Relaxed crystal structures

TcBe4Cd3Sn8P16 (I-4), relaxed in r2SCAN:
{"group": "I-4", "cell": {"a": 7.94, "c": 22.539}, "sites": [["Tc", "2a", 0, 0, 0], ["Be", "8g", 0.2442, 0.2494, 0.1238], ["Cd", "2b", 0, 0, 0.5], ["Cd", "2c", 0, 0.5, 0.25], ["Cd", "2d", 0, 0.5, 0.75], ["Sn", "4e", 0, 0, 0.2532], ["Sn", "4f", 0, 0.5, 0.0007], ["Sn", "8g", 0.2456, 0.7535, 0.1239], ["P", "8g", 0.0241, 0.7475, 0.4314], ["P", "8g", 0.0263, 0.2457, 0.1833], ["P", "8g", 0.0262, 0.2529, 0.6795], ["P", "8g", 0.0274, 0.7715, 0.9386]]}

OsBe4Cd3Sn8P16 (I-4), relaxed in r2SCAN:
{"group": "I-4", "cell": {"a": 7.948, "c": 22.48}, "sites": [["Os", "2a", 0, 0, 0], ["Be", "8g", 0.2432, 0.2504, 0.1237], ["Cd", "2b", 0, 0, 0.5], ["Cd", "2c", 0, 0.5, 0.25], ["Cd", "2d", 0, 0.5, 0.75], ["Sn", "4e", 0, 0, 0.2533], ["Sn", "4f", 0, 0.5, 0.0002], ["Sn", "8g", 0.2458, 0.2461, 0.8765], ["P", "8g", 0.0237, 0.7472, 0.4317], ["P", "8g", 0.0254, 0.2454, 0.1831], ["P", "8g", 0.0266, 0.2531, 0.6793], ["P", "8g", 0.0283, 0.7748, 0.9395]]}

RuBe4Cd3Sn8P16 (I-4), relaxed in r2SCAN:
{"group": "I-4", "cell": {"a": 7.945, "c": 22.448}, "sites": [["Ru", "2a", 0, 0, 0], ["Be", "8g", 0.2435, 0.2492, 0.1233], ["Cd", "2b", 0, 0, 0.5], ["Cd", "2c", 0, 0.5, 0.25], ["Cd", "2d", 0, 0.5, 0.75], ["Sn", "4e", 0, 0, 0.2534], ["Sn", "4f", 0, 0.5, 0.0003], ["Sn", "8g", 0.2452, 0.246, 0.8768], ["P", "8g", 0.0238, 0.7472, 0.4317], ["P", "8g", 0.0254, 0.2453, 0.183], ["P", "8g", 0.0263, 0.2533, 0.6791], ["P", "8g", 0.0276, 0.7727, 0.9399]]}

RuBe4Cd3Sn8P16 (P1), relaxed in r2SCANh:
{"group": "P1", "cell": {"a": 7.89, "b": 12.546, "c": 7.884, "alpha": 108.72, "beta": 91.12, "gamma": 107.15}, "sites": [["Be", "1a", 0, 0, 0], ["Be", "1a", 0.7291, 0.5018, 0.2526], ["Be", "1a", 0.4909, -0.0118, 0.489], ["Be", "1a", 0.2492, 0.4998, 0.767], ["Ru", "1a", 0.5995, 0.7482, 0.1043], ["Cd", "1a", 0.3633, 0.245, 0.3749], ["Cd", "1a", 0.115, 0.7461, 0.626], ["Cd", "1a", 0.8656, 0.2458, 0.8784], ["Sn", "1a", -0.0171, -0.0094, 0.489], ["Sn", "1a", 0.1093, 0.7444, 0.1255], ["Sn", "1a", 0.7357, 0.5012, 0.7599], ["Sn", "1a", 0.8638, 0.253, 0.3856], ["Sn", "1a", 0.499, -0.0068, 0.0068], ["Sn", "1a", 0.6143, 0.7459, 0.6242], ["Sn", "1a", 0.2342, 0.4921, 0.2592], ["Sn", "1a", 0.3667, 0.239, 0.8689], ["P", "1a", 0.7704, 0.6305, 0.0957], ["P", "1a", 0.2087, 0.8815, 0.4417], ["P", "1a", 0.7944, 0.6096, 0.5367], ["P", "1a", 0.6498, 0.8603, 0.3996], ["P", "1a", 0.5531, 0.1117, 0.339], ["P", "1a", 0.9619, 0.39, 0.7084], ["P", "1a", 0.5514, 0.1009, 0.7792], ["P", "1a", 0.4086, 0.3798, 0.698], ["P", "1a", 0.3021, 0.6093, 0.5927], ["P", "1a", 0.7263, 0.8786, 0.9561], ["P", "1a", 0.3165, 0.616, 0.0594], ["P", "1a", 0.167, 0.8836, 0.9503], ["P", "1a", 0.0496, 0.1074, 0.8251], ["P", "1a", 0.4554, 0.3782, 0.1891], ["P", "1a", 0.0424, 0.1137, 0.2847], ["P", "1a", 0.901, 0.3854, 0.199]]}

IrBe4Cd3Sn8P16 (I-4), relaxed in r2SCAN:
{"group": "I-4", "cell": {"a": 7.925, "c": 22.557}, "sites": [["Ir", "2a", 0, 0, 0], ["Be", "8g", 0.2441, 0.2485, 0.1236], ["Cd", "2b", 0, 0, 0.5], ["Cd", "2c", 0, 0.5, 0.25], ["Cd", "2d", 0, 0.5, 0.75], ["Sn", "4e", 0, 0, 0.2529], ["Sn", "4f", 0, 0.5, 0], ["Sn", "8g", 0.2463, 0.2467, 0.8764], ["P", "8g", 0.0245, 0.7472, 0.4318], ["P", "8g", 0.0252, 0.2457, 0.1829], ["P", "8g", 0.0263, 0.2526, 0.6796], ["P", "8g", 0.0263, 0.7715, 0.9387]]}

WBe4Cd3Sn8P16 (I-4), relaxed in r2SCAN:
{"group": "I-4", "cell": {"a": 7.944, "c": 22.655}, "sites": [["W", "2a", 0, 0, 0], ["Be", "8g", 0.2452, 0.25, 0.1246], ["Cd", "2b", 0, 0, 0.5], ["Cd", "2c", 0, 0.5, 0.25], ["Cd", "2d", 0, 0.5, 0.75], ["Sn", "4e", 0, 0, 0.2524], ["Sn", "4f", 0, 0.5, 0.0017], ["Sn", "8g", 0.2471, 0.7519, 0.1246], ["P", "8g", 0.0249, 0.7485, 0.4311], ["P", "8g", 0.0263, 0.2464, 0.1833], ["P", "8g", 0.0266, 0.2517, 0.6804], ["P", "8g", 0.0277, 0.7676, 0.9375]]}

MoBe3Cd4Sn8P16 (I-4), relaxed in r2SCAN:
{"group": "I-4", "cell": {"a": 8.03, "c": 22.86}, "sites": [["Mo", "2a", 0, 0, 0], ["Be", "2b", 0, 0, 0.5], ["Be", "2c", 0, 0.5, 0.25], ["Be", "2d", 0, 0.5, 0.75], ["Cd", "8g", 0.2411, 0.2501, 0.3738], ["Sn", "4e", 0, 0, 0.2476], ["Sn", "4f", 0, 0.5, 0.5002], ["Sn", "8g", 0.2448, 0.2464, 0.6271], ["P", "8g", 0.0012, 0.7689, 0.9391], ["P", "8g", 0.0015, 0.7286, 0.6948], ["P", "8g", 0.0037, 0.2763, 0.1925], ["P", "8g", 0.0049, 0.7745, 0.4432]]}

PdBe3Cd4Sn8P16 (I-4), relaxed in r2SCAN:
{"group": "I-4", "cell": {"a": 7.989, "c": 22.937}, "sites": [["Pd", "2a", 0, 0, 0], ["Be", "2b", 0, 0, 0.5], ["Be", "2c", 0, 0.5, 0.25], ["Be", "2d", 0, 0.5, 0.75], ["Cd", "8g", 0.2417, 0.2476, 0.3735], ["Sn", "4e", 0, 0, 0.2472], ["Sn", "4f", 0, 0.5, 0.5016], ["Sn", "8g", 0.2456, 0.249, 0.626], ["P", "8g", 0.001, 0.2709, 0.695], ["P", "8g", 0.0018, 0.2317, 0.9386], ["P", "8g", 0.0038, 0.2768, 0.192], ["P", "8g", 0.0045, 0.7738, 0.4437]]}

AuBe4Cd3Sn8P16 (I-4), relaxed in r2SCAN:
{"group": "I-4", "cell": {"a": 7.914, "c": 22.77}, "sites": [["Au", "2a", 0, 0, 0], ["Be", "8g", 0.248, 0.2481, 0.1244], ["Cd", "2b", 0, 0, 0.5], ["Cd", "2c", 0, 0.5, 0.25], ["Cd", "2d", 0, 0.5, 0.75], ["Sn", "4e", 0, 0, 0.251], ["Sn", "4f", 0, 0.5, 0.5001], ["Sn", "8g", 0.2482, 0.2487, 0.8756], ["P", "8g", 0.0252, 0.2473, 0.1823], ["P", "8g", 0.0253, 0.2496, 0.6812], ["P", "8g", 0.0249, 0.7476, 0.432], ["P", "8g", 0.0249, 0.7579, 0.9343]]}

AgBe4Cd3Sn8P16 (I-4), relaxed in r2SCAN:
{"group": "I-4", "cell": {"a": 7.921, "c": 22.794}, "sites": [["Ag", "2a", 0, 0, 0], ["Be", "8g", 0.2485, 0.2492, 0.1246], ["Cd", "2b", 0, 0, 0.5], ["Cd", "2c", 0, 0.5, 0.25], ["Cd", "2d", 0, 0.5, 0.75], ["Sn", "4e", 0, 0, 0.2504], ["Sn", "4f", 0, 0.5, 0.0002], ["Sn", "8g", 0.2481, 0.7508, 0.1244], ["P", "8g", 0.0252, 0.2457, 0.0666], ["P", "8g", 0.0247, 0.2523, 0.568], ["P", "8g", 0.0249, 0.7512, 0.3183], ["P", "8g", 0.0251, 0.7523, 0.8179]]}
